Relaxed structures: R3m MoS2(0001) on P6322 CaTa4O11(10-12)

12 cells of MoS2(0001) on 1 of CaTa4O11(10-12), with [1-210] along [1-210]; the film is strained by −1.2% and −2.4% in the plane and +1.2% along its normal. The learned potential PET-MAD placed the film on the substrate, for up to three pairs of terminations. DFT then relaxed up to 6 Å on each side of the interface, with the rest of the substrate held and the rest of the film rigid, and the same atoms of each slab alone.

The interface (10 Ca, 48 Mo, 110 O, 96 S and 40 Ta atoms), relaxed in r2SCAN+rVV10:
304
Lattice="6.2024 0 0 0 16.3126 0 0 0 57.6" pbc="T T F"
O 3.516 1.743 7.148
O 2.388 9.675 7.299
O 5.702 9.677 7.283
O 0.894 11.97 7.294
O 0.604 1.576 7.371
O 2.381 3.977 7.633
O 1.583 6.738 7.573
O 1.928 14.846 7.7
Ta 5.046 0.982 7.828
Ta 4.06 9.016 7.806
O 4.284 7.166 7.969
O 4.721 15.504 8.11
Ta 2.886 5.687 8.23
Ca 6.179 13.731 8.261
Ta 0.974 10.565 8.366
Ta 2.033 2.237 8.501
O 4.725 4.848 8.932
O 3.994 13.25 9.197
Ta 2.896 14.903 9.2
O 2.449 0.59 9.443
Ca 0.071 6.828 9.419
O 4.057 9.754 9.424
O 5.035 1.662 9.472
O 0.775 3.159 9.709
O 6.005 11.686 9.668
O 2.207 11.355 9.753
O 2.138 5.796 9.931
O 3.098 3.086 10.137
O 0.515 9.088 10.077
O 1.393 14.003 10.051
Ta 5.05 3.528 10.264
Ta 4.119 11.598 10.29
O 0.016 4.862 11.152
Ta 1.983 4.362 11.336
Ta 1.06 12.549 11.313
O 3.631 15.093 11.264
O 3.882 4.76 11.734
O 5.597 7.312 11.689
O 4.656 10.334 11.695
O 3.064 12.353 11.749
O 5.41 12.976 11.707
O 5.121 2.338 11.853
Ca 3.156 0.916 12.049
Ta 0.02 9.185 11.975
O 1 10.888 12.276
O 1.594 2.924 12.497
O 1.565 5.7 12.759
Ta 5.332 5.7 12.759
O 1.536 13.857 12.759
Ta 3.971 13.857 12.759
O 1.594 8.476 13.021
O 1 0.513 13.242
Ta 0 2.212 13.433
Ca 3.101 10.368 13.433
O 5.609 4.066 13.801
O 3.869 6.576 13.76
O 5.202 9.153 13.794
O 5.434 14.733 13.76
O 3.101 15.358 13.825
O 4.609 1.19 14.015
Ta 1.986 6.973 14.213
O 3.694 12.607 14.241
Ta 1.115 15.129 14.213
O 0 6.558 14.388
O 3.101 8.381 15.172
O 0.593 2.331 15.319
Ta 5.087 7.965 15.347
Ta 4.217 16.122 15.347
O 1.508 13.749 15.545
O 0 15.893 15.736
O 2.333 0.206 15.8
O 2.101 5.785 15.766
O 0.768 8.362 15.8
O 2.508 10.873 15.76
Ca 0 4.57 16.128
Ta 3.101 12.726 16.128
O 4.102 14.425 16.319
O 4.695 6.462 16.539
Ta 0.87 1.081 16.801
O 4.637 1.081 16.801
Ta 2.231 9.238 16.801
O 4.667 9.238 16.801
O 4.695 12.014 17.064
O 4.102 4.05 17.284
Ta 3.101 5.749 17.475
Ca 0 13.906 17.475
O 2.333 1.957 17.802
O 2.508 7.603 17.843
O 0.768 10.114 17.802
O 2.101 12.691 17.837
O 0 2.583 17.867
O 1.508 4.727 18.057
Ta 4.217 2.354 18.255
Ta 5.087 10.51 18.255
O 0.593 16.145 18.284
O 3.101 10.095 18.43
O 0 11.918 19.214
Ta 1.115 3.347 19.389
O 3.694 5.868 19.361
Ta 1.986 11.503 19.389
O 4.609 0.973 19.588
O 3.101 3.118 19.778
O 5.434 3.743 19.842
O 5.202 9.322 19.808
O 3.869 11.899 19.842
O 5.609 14.41 19.802
Ca 3.101 8.107 20.17
Ta 0 16.264 20.17
O 1 1.65 20.361
O 1.594 9.999 20.581
O 1.536 4.619 20.843
Ta 3.971 4.619 20.843
O 1.565 12.775 20.843
Ta 5.332 12.775 20.843
O 1.594 15.551 21.106
O 0.992 7.616 21.306
Ca 3.16 1.243 21.55
Ta 0.002 9.315 21.58
O 5.415 5.535 21.833
O 5.16 16.141 21.787
O 3.079 6.151 21.86
O 5.596 11.168 21.913
O 3.886 13.703 21.886
O 4.588 8.294 22.092
O 3.669 3.397 22.34
Ta 1.091 5.949 22.27
Ta 1.974 14.115 22.272
O 0.018 13.601 22.45
Ta 4.168 6.856 23.355
Ta 5.07 14.927 23.352
O 3.122 15.416 23.415
O 1.482 4.497 23.549
O 0.531 9.412 23.474
O 2.108 12.666 23.697
O 6.164 6.694 23.783
O 0.816 15.295 23.848
O 2.316 7.269 23.873
O 2.485 1.613 24.081
O 5.064 0.431 24.234
Ca 0.014 11.591 24.323
Ta 2.965 3.572 24.382
O 4.074 5.212 24.413
O 4.741 13.601 24.697
O 4.61 8.214 24.802
Ta 2.106 16.262 25.031
Ta 0.84 8.1 25.078
O 4.826 2.955 25.381
Ca 0.071 4.814 25.359
Ta 2.864 12.792 25.378
O 4.088 11.149 25.496
Ta 5.118 1.197 25.843
O 2.037 3.681 25.928
O 2.465 14.56 25.925
O 2.413 8.849 26.017
O 0.708 0.59 26.173
Ta 4.202 9.403 26.153
O 1.469 11.981 26.165
O 0.539 6.776 26.286
O 6.117 9.486 26.25
O 3.496 0.518 26.406
S 0.764 2.777 28.73
S 3.868 2.783 28.731
S 2.337 5.516 28.679
S 5.429 5.502 28.686
S 0.811 8.268 28.71
S 3.931 8.287 28.674
S 2.339 10.973 28.749
S 5.444 11 28.75
S 2.289 0.059 28.8
S 5.41 0.075 28.791
S 0.769 13.699 28.771
S 3.874 13.68 28.761
Mo 2.344 7.335 30.245
Mo 5.468 7.333 30.248
Mo 2.315 1.891 30.32
Mo 5.417 1.903 30.333
Mo 0.783 4.614 30.265
Mo 3.877 4.616 30.275
Mo 0.792 10.047 30.306
Mo 3.896 10.066 30.313
Mo 2.322 12.768 30.333
Mo 5.429 12.778 30.344
Mo 0.761 15.488 30.371
Mo 3.853 15.489 30.35
S 2.331 5.54 31.833
S 5.44 5.533 31.833
S 0.803 8.218 31.847
S 3.905 8.221 31.826
S 2.314 0.103 31.928
S 5.403 0.103 31.922
S 0.773 2.834 31.878
S 3.865 2.832 31.882
S 2.338 10.945 31.893
S 5.442 10.948 31.895
S 0.776 13.669 31.925
S 3.868 13.673 31.915
S 0.771 1.003 34.996
S 3.873 1.003 34.996
S 2.322 3.722 34.996
S 5.423 3.722 34.996
S 0.771 6.441 34.996
S 3.873 6.441 34.996
S 2.322 9.159 34.996
S 5.423 9.159 34.996
S 0.771 11.878 34.996
S 3.873 11.878 34.996
S 2.322 14.597 34.996
S 5.423 14.597 34.996
Mo 2.322 0.093 36.567
Mo 5.423 0.093 36.567
Mo 0.771 2.811 36.567
Mo 3.872 2.811 36.567
Mo 2.322 5.53 36.567
Mo 5.423 5.53 36.567
Mo 0.771 8.249 36.567
Mo 3.872 8.249 36.567
Mo 2.322 10.968 36.567
Mo 5.423 10.968 36.567
Mo 0.771 13.686 36.567
Mo 3.872 13.686 36.567
S 0.771 1.003 38.138
S 3.873 1.003 38.138
S 2.322 3.722 38.138
S 5.423 3.722 38.138
S 0.771 6.441 38.138
S 3.873 6.441 38.138
S 2.322 9.16 38.138
S 5.423 9.16 38.138
S 0.771 11.878 38.138
S 3.873 11.878 38.138
S 2.322 14.597 38.138
S 5.423 14.597 38.138
S 2.322 1.909 41.277
S 5.423 1.909 41.277
S 0.771 4.628 41.277
S 3.873 4.628 41.277
S 2.322 7.347 41.277
S 5.423 7.347 41.277
S 0.771 10.066 41.277
S 3.873 10.066 41.277
S 2.322 12.784 41.277
S 5.423 12.784 41.277
S 0.771 15.503 41.277
S 3.873 15.503 41.277
Mo 0.771 0.999 42.848
Mo 3.872 0.999 42.848
Mo 2.322 3.718 42.848
Mo 5.423 3.718 42.848
Mo 0.771 6.436 42.848
Mo 3.872 6.436 42.848
Mo 2.322 9.155 42.848
Mo 5.423 9.155 42.848
Mo 0.771 11.874 42.848
Mo 3.872 11.874 42.848
Mo 2.322 14.593 42.848
Mo 5.423 14.593 42.848
S 2.322 1.909 44.418
S 5.423 1.909 44.418
S 0.771 4.628 44.418
S 3.873 4.628 44.418
S 2.322 7.347 44.418
S 5.423 7.347 44.418
S 0.771 10.066 44.418
S 3.873 10.066 44.418
S 2.322 12.785 44.418
S 5.423 12.785 44.418
S 0.771 15.503 44.418
S 3.873 15.503 44.418
S 2.317 0.122 47.452
S 5.418 0.122 47.452
S 0.766 2.841 47.452
S 3.868 2.841 47.452
S 2.317 5.56 47.452
S 5.418 5.56 47.452
S 0.766 8.278 47.452
S 3.868 8.278 47.452
S 2.317 10.997 47.452
S 5.418 10.997 47.452
S 0.766 13.716 47.452
S 3.868 13.716 47.452
Mo 2.316 1.929 49.022
Mo 5.417 1.929 49.022
Mo 0.766 4.648 49.022
Mo 3.867 4.648 49.022
Mo 2.316 7.367 49.022
Mo 5.417 7.367 49.022
Mo 0.766 10.085 49.022
Mo 3.867 10.085 49.022
Mo 2.316 12.804 49.022
Mo 5.417 12.804 49.022
Mo 0.766 15.523 49.022
Mo 3.867 15.523 49.022
S 2.317 0.121 50.592
S 5.418 0.121 50.592
S 0.766 2.84 50.592
S 3.868 2.84 50.592
S 2.317 5.558 50.592
S 5.418 5.558 50.592
S 0.766 8.277 50.592
S 3.868 8.277 50.592
S 2.317 10.996 50.592
S 5.418 10.996 50.592
S 0.766 13.715 50.592
S 3.868 13.715 50.592

The strained slab of R3m MoS2(0001) alone (48 Mo and 96 S atoms), relaxed in r2SCAN+rVV10:
144
Lattice="6.2024 0 0 0 16.3126 0 0 0 35.84" pbc="T T F"
S 2.313 0.063 7.033
S 5.415 0.062 7.033
S 0.763 2.781 7.033
S 3.864 2.781 7.033
S 2.313 5.5 7.034
S 5.415 5.5 7.034
S 0.763 8.219 7.033
S 3.864 8.219 7.034
S 2.314 10.938 7.034
S 5.415 10.938 7.034
S 0.763 13.657 7.034
S 3.864 13.657 7.034
Mo 2.313 1.871 8.603
Mo 5.414 1.871 8.603
Mo 0.762 4.589 8.603
Mo 3.863 4.589 8.603
Mo 2.313 7.308 8.603
Mo 5.414 7.308 8.603
Mo 0.762 10.027 8.603
Mo 3.863 10.027 8.603
Mo 2.312 12.746 8.603
Mo 5.414 12.746 8.603
Mo 0.762 15.465 8.603
Mo 3.863 15.465 8.603
S 2.313 0.064 10.172
S 5.414 0.064 10.172
S 0.762 2.782 10.172
S 3.864 2.782 10.172
S 2.313 5.501 10.172
S 5.414 5.501 10.172
S 0.762 8.22 10.172
S 3.864 8.22 10.172
S 2.313 10.939 10.172
S 5.414 10.939 10.172
S 0.762 13.658 10.172
S 3.863 13.658 10.172
S 0.762 0.989 13.211
S 3.864 0.989 13.211
S 2.313 3.708 13.211
S 5.414 3.708 13.211
S 0.762 6.427 13.211
S 3.864 6.427 13.211
S 2.313 9.146 13.211
S 5.414 9.146 13.211
S 0.762 11.865 13.211
S 3.864 11.865 13.211
S 2.313 14.583 13.211
S 5.414 14.583 13.211
Mo 2.313 0.079 14.782
Mo 5.414 0.079 14.782
Mo 0.762 2.798 14.782
Mo 3.863 2.798 14.782
Mo 2.313 5.516 14.782
Mo 5.414 5.516 14.782
Mo 0.762 8.235 14.782
Mo 3.863 8.235 14.782
Mo 2.313 10.954 14.782
Mo 5.414 10.954 14.782
Mo 0.762 13.673 14.782
Mo 3.863 13.673 14.782
S 0.762 0.99 16.352
S 3.864 0.99 16.352
S 2.313 3.708 16.352
S 5.414 3.708 16.352
S 0.763 6.427 16.352
S 3.864 6.427 16.352
S 2.313 9.146 16.352
S 5.414 9.146 16.352
S 0.763 11.865 16.352
S 3.864 11.865 16.352
S 2.313 14.583 16.352
S 5.414 14.583 16.352
S 2.313 1.896 19.491
S 5.414 1.896 19.491
S 0.762 4.614 19.491
S 3.864 4.614 19.491
S 2.313 7.333 19.491
S 5.414 7.333 19.491
S 0.762 10.052 19.491
S 3.864 10.052 19.491
S 2.313 12.771 19.491
S 5.414 12.771 19.491
S 0.762 15.49 19.491
S 3.864 15.49 19.491
Mo 0.762 0.985 21.063
Mo 3.863 0.985 21.063
Mo 2.313 3.704 21.063
Mo 5.414 3.704 21.063
Mo 0.762 6.423 21.063
Mo 3.863 6.423 21.063
Mo 2.313 9.141 21.063
Mo 5.414 9.141 21.063
Mo 0.762 11.86 21.063
Mo 3.863 11.86 21.063
Mo 2.313 14.579 21.063
Mo 5.414 14.579 21.063
S 2.313 1.896 22.633
S 5.414 1.896 22.633
S 0.763 4.615 22.633
S 3.864 4.615 22.633
S 2.313 7.333 22.633
S 5.414 7.333 22.633
S 0.763 10.052 22.633
S 3.864 10.052 22.633
S 2.313 12.771 22.633
S 5.414 12.771 22.633
S 0.763 15.49 22.633
S 3.864 15.49 22.633
S 2.308 0.108 25.667
S 5.409 0.108 25.667
S 0.757 2.827 25.667
S 3.859 2.827 25.667
S 2.308 5.546 25.667
S 5.409 5.546 25.667
S 0.757 8.265 25.667
S 3.859 8.265 25.667
S 2.308 10.984 25.667
S 5.409 10.984 25.667
S 0.757 13.702 25.667
S 3.859 13.702 25.667
Mo 2.307 1.915 27.236
Mo 5.409 1.915 27.236
Mo 0.757 4.634 27.236
Mo 3.858 4.634 27.236
Mo 2.307 7.353 27.236
Mo 5.409 7.353 27.236
Mo 0.757 10.072 27.236
Mo 3.858 10.072 27.236
Mo 2.307 12.79 27.236
Mo 5.409 12.79 27.236
Mo 0.757 15.509 27.236
Mo 3.858 15.509 27.236
S 2.308 0.107 28.807
S 5.409 0.107 28.807
S 0.757 2.826 28.807
S 3.859 2.826 28.807
S 2.308 5.545 28.807
S 5.409 5.545 28.807
S 0.757 8.264 28.807
S 3.859 8.264 28.807
S 2.308 10.982 28.807
S 5.409 10.982 28.807
S 0.757 13.701 28.807
S 3.859 13.701 28.807
